Relaxed structures: NaLiZnO2

In NaLiZnO2, one Na atom in 9 was replaced by Mg, K or Ca. All runs used one cell of 45 atoms, in which the atoms and the lattice relaxed.

NaLiZnO2 (P3m1), relaxed in r2SCAN+D3(BJ)-ATM:
{"group": "P3m1", "cell": {"a": 3.259, "c": 5.741}, "sites": [["Li", "1b", "1/3", "2/3", 0.309], ["Na", "1a", 0, 0, 0.9997], ["O", "1b", "1/3", "2/3", 0.7204], ["O", "1c", "2/3", "1/3", 0.2609], ["Zn", "1c", "2/3", "1/3", 0.6007]]}

Mg substituting for Na in NaLiZnO2 (P3m1), 1 in 9, relaxed in r2SCAN:
{"group": "R3m", "cell": {"a": 9.857, "c": 17.137}, "sites": [["Li", "9b", 0.2165, 0.433, 0.4397], ["Li", "9b", 0.2199, 0.11, 0.4335], ["Li", "9b", 0.2222, 0.4444, 0.7721], ["Mg", "3a", 0, 0, 0.6796], ["Na", "3a", 0, 0, 0.3304], ["Na", "3a", 0, 0, 0.9999], ["Na", "18c", 0.0005, 0.3321, 0.9989], ["O", "9b", 0.1036, 0.2071, 0.7469], ["O", "9b", 0.1085, 0.5542, 0.7535], ["O", "9b", 0.1091, 0.2181, 0.421], ["O", "9b", 0.2142, 0.1071, 0.5832], ["O", "9b", 0.2208, 0.4416, 0.9017], ["O", "9b", 0.2217, 0.4435, 0.569], ["Zn", "9b", 0.1044, 0.5522, 0.8682], ["Zn", "9b", 0.108, 0.216, 0.5358], ["Zn", "9b", 0.1094, 0.2187, 0.8651]]}

Mg substituting for Na in NaLiZnO2 (P3m1), 1 in 9, relaxed in PBEsol:
{"group": "R3m", "cell": {"a": 9.862, "c": 17.201}, "sites": [["Li", "9b", 0.2163, 0.4326, 0.4402], ["Li", "9b", 0.22, 0.11, 0.4347], ["Li", "9b", 0.2221, 0.4441, 0.7724], ["Mg", "3a", 0, 0, 0.6801], ["Na", "3a", 0, 0, 0.3307], ["Na", "3a", 0, 0, 0.9998], ["Na", "18c", 0.0009, 0.3351, 0.6655], ["O", "9b", 0.1036, 0.2073, 0.747], ["O", "9b", 0.1086, 0.5543, 0.7535], ["O", "9b", 0.109, 0.218, 0.4214], ["O", "9b", 0.215, 0.1075, 0.5826], ["O", "9b", 0.2207, 0.4414, 0.9013], ["O", "9b", 0.2218, 0.4435, 0.5686], ["Zn", "9b", 0.105, 0.5525, 0.8676], ["Zn", "9b", 0.1079, 0.2158, 0.5356], ["Zn", "9b", 0.1092, 0.2185, 0.8646]]}

Mg substituting for Na in NaLiZnO2 (P3m1), 1 in 9, relaxed in r2SCAN+D3(BJ)-ATM:
{"group": "R3m", "cell": {"a": 9.819, "c": 17.043}, "sites": [["Li", "9b", 0.2168, 0.4335, 0.4391], ["Li", "9b", 0.2199, 0.1099, 0.4331], ["Li", "9b", 0.2221, 0.4443, 0.7721], ["Mg", "3a", 0, 0, 0.6782], ["Na", "3a", 0, 0, 0.3301], ["Na", "3a", 0, 0, 0.9999], ["Na", "18c", 0.0005, 0.3317, 0.9989], ["O", "9b", 0.1038, 0.2075, 0.7468], ["O", "9b", 0.1085, 0.5543, 0.7534], ["O", "9b", 0.1091, 0.2183, 0.4206], ["O", "9b", 0.2134, 0.1067, 0.584], ["O", "9b", 0.2209, 0.4417, 0.9023], ["O", "9b", 0.2217, 0.4435, 0.5697], ["Zn", "9b", 0.1039, 0.5519, 0.8685], ["Zn", "9b", 0.1082, 0.2164, 0.5357], ["Zn", "9b", 0.1094, 0.2187, 0.8651]]}

K substituting for Na in NaLiZnO2 (P3m1), 1 in 9, relaxed in r2SCAN:
{"group": "R3m", "cell": {"a": 9.845, "c": 17.621}, "sites": [["K", "3a", 0, 0, 0.6636], ["Li", "9b", 0.221, 0.1105, 0.7733], ["Li", "9b", 0.221, 0.1105, 0.1024], ["Li", "9b", 0.2213, 0.4426, 0.105], ["Na", "3a", 0, 0, 0.3344], ["Na", "3a", 0, 0, 0.9999], ["Na", "18c", 0.0027, 0.3349, 0.0006], ["O", "9b", 0.1065, 0.5533, 0.4255], ["O", "9b", 0.1089, 0.5545, 0.0863], ["O", "9b", 0.1102, 0.2204, 0.0869], ["O", "9b", 0.2201, 0.1101, 0.241], ["O", "9b", 0.2202, 0.4404, 0.2316], ["O", "9b", 0.2217, 0.4433, 0.5734], ["Zn", "9b", 0.108, 0.554, 0.5357], ["Zn", "9b", 0.1084, 0.5542, 0.1973], ["Zn", "9b", 0.1088, 0.2176, 0.1985]]}

K substituting for Na in NaLiZnO2 (P3m1), 1 in 9, relaxed in PBEsol:
{"group": "R3m", "cell": {"a": 9.846, "c": 17.669}, "sites": [["K", "3a", 0, 0, 0.6635], ["Li", "9b", 0.221, 0.1105, 0.7736], ["Li", "9b", 0.2211, 0.1106, 0.1032], ["Li", "9b", 0.2214, 0.4428, 0.1055], ["Na", "3a", 0, 0, 0.3343], ["Na", "3a", 0, 0, 0], ["Na", "18c", 0.0026, 0.3347, 0.0006], ["O", "9b", 0.107, 0.5535, 0.4252], ["O", "9b", 0.1092, 0.5546, 0.0865], ["O", "9b", 0.1103, 0.2206, 0.087], ["O", "9b", 0.2202, 0.1101, 0.2405], ["O", "9b", 0.2204, 0.4408, 0.232], ["O", "9b", 0.2217, 0.4434, 0.573], ["Zn", "9b", 0.1082, 0.5541, 0.5351], ["Zn", "9b", 0.1086, 0.5543, 0.1972], ["Zn", "9b", 0.109, 0.218, 0.1982]]}

K substituting for Na in NaLiZnO2 (P3m1), 1 in 9, relaxed in r2SCAN+D3(BJ)-ATM:
{"group": "R3m", "cell": {"a": 9.809, "c": 17.525}, "sites": [["K", "3a", 0, 0, 0.6636], ["Li", "9b", 0.221, 0.1105, 0.1019], ["Li", "9b", 0.221, 0.1105, 0.7732], ["Li", "9b", 0.2213, 0.4426, 0.1047], ["Na", "3a", 0, 0, 0.3344], ["Na", "3a", 0, 0, 0.9997], ["Na", "18c", 0.0025, 0.335, 0.0004], ["O", "9b", 0.1064, 0.5532, 0.4254], ["O", "9b", 0.1089, 0.5545, 0.0861], ["O", "9b", 0.1102, 0.2204, 0.0865], ["O", "9b", 0.22, 0.11, 0.2416], ["O", "9b", 0.2201, 0.4401, 0.232], ["O", "9b", 0.2216, 0.4433, 0.574], ["Zn", "9b", 0.1079, 0.5539, 0.536], ["Zn", "9b", 0.1085, 0.5542, 0.1974], ["Zn", "9b", 0.1086, 0.2172, 0.1985]]}

Ca substituting for Na in NaLiZnO2 (P3m1), 1 in 9, relaxed in r2SCAN:
{"group": "R3m", "cell": {"a": 9.896, "c": 17.373}, "sites": [["Ca", "3a", 0, 0, 0.6698], ["Li", "9b", 0.2178, 0.4356, 0.4417], ["Li", "9b", 0.2208, 0.1104, 0.4358], ["Li", "9b", 0.2222, 0.4443, 0.7713], ["Na", "3a", 0, 0, 0.3318], ["Na", "3a", 0, 0, 0], ["Na", "18c", 0.0041, 0.3337, 0.9995], ["O", "9b", 0.108, 0.216, 0.7509], ["O", "9b", 0.1094, 0.5547, 0.7539], ["O", "9b", 0.11, 0.22, 0.4207], ["O", "9b", 0.2184, 0.1092, 0.5771], ["O", "9b", 0.2217, 0.4434, 0.9036], ["O", "9b", 0.222, 0.444, 0.5691], ["Zn", "9b", 0.1089, 0.5544, 0.8672], ["Zn", "9b", 0.1104, 0.2209, 0.5335], ["Zn", "9b", 0.1109, 0.2218, 0.8665]]}

Ca substituting for Na in NaLiZnO2 (P3m1), 1 in 9, relaxed in PBEsol:
{"group": "R3m", "cell": {"a": 9.896, "c": 17.417}, "sites": [["Ca", "3a", 0, 0, 0.67], ["Li", "9b", 0.2177, 0.4354, 0.4419], ["Li", "9b", 0.2207, 0.1104, 0.4367], ["Li", "9b", 0.2221, 0.4442, 0.7719], ["Na", "3a", 0, 0, 0.332], ["Na", "3a", 0, 0, 0], ["Na", "18c", 0.0042, 0.3337, 0.9994], ["O", "9b", 0.1076, 0.2152, 0.7505], ["O", "9b", 0.1093, 0.5547, 0.754], ["O", "9b", 0.1099, 0.2197, 0.421], ["O", "9b", 0.2183, 0.1092, 0.5772], ["O", "9b", 0.2215, 0.443, 0.903], ["O", "9b", 0.2221, 0.4441, 0.5688], ["Zn", "9b", 0.1088, 0.5544, 0.8669], ["Zn", "9b", 0.1103, 0.2205, 0.5335], ["Zn", "9b", 0.1107, 0.2214, 0.8659]]}

Ca substituting for Na in NaLiZnO2 (P3m1), 1 in 9, relaxed in r2SCAN+D3(BJ)-ATM:
{"group": "R3m", "cell": {"a": 9.859, "c": 17.284}, "sites": [["Ca", "3a", 0, 0, 0.6696], ["Li", "9b", 0.2179, 0.4358, 0.4416], ["Li", "9b", 0.2209, 0.1105, 0.4354], ["Li", "9b", 0.2222, 0.4443, 0.771], ["Na", "3a", 0, 0, 0.3316], ["Na", "3a", 0, 0, 0.9999], ["Na", "18c", 0.004, 0.3336, 0.9994], ["O", "9b", 0.1081, 0.2163, 0.7508], ["O", "9b", 0.1095, 0.5548, 0.7536], ["O", "9b", 0.1101, 0.2201, 0.4203], ["O", "9b", 0.2185, 0.1093, 0.5773], ["O", "9b", 0.2218, 0.4435, 0.9042], ["O", "9b", 0.222, 0.4439, 0.5698], ["Zn", "9b", 0.1089, 0.5544, 0.8673], ["Zn", "9b", 0.1105, 0.2209, 0.5335], ["Zn", "9b", 0.111, 0.222, 0.8668]]}
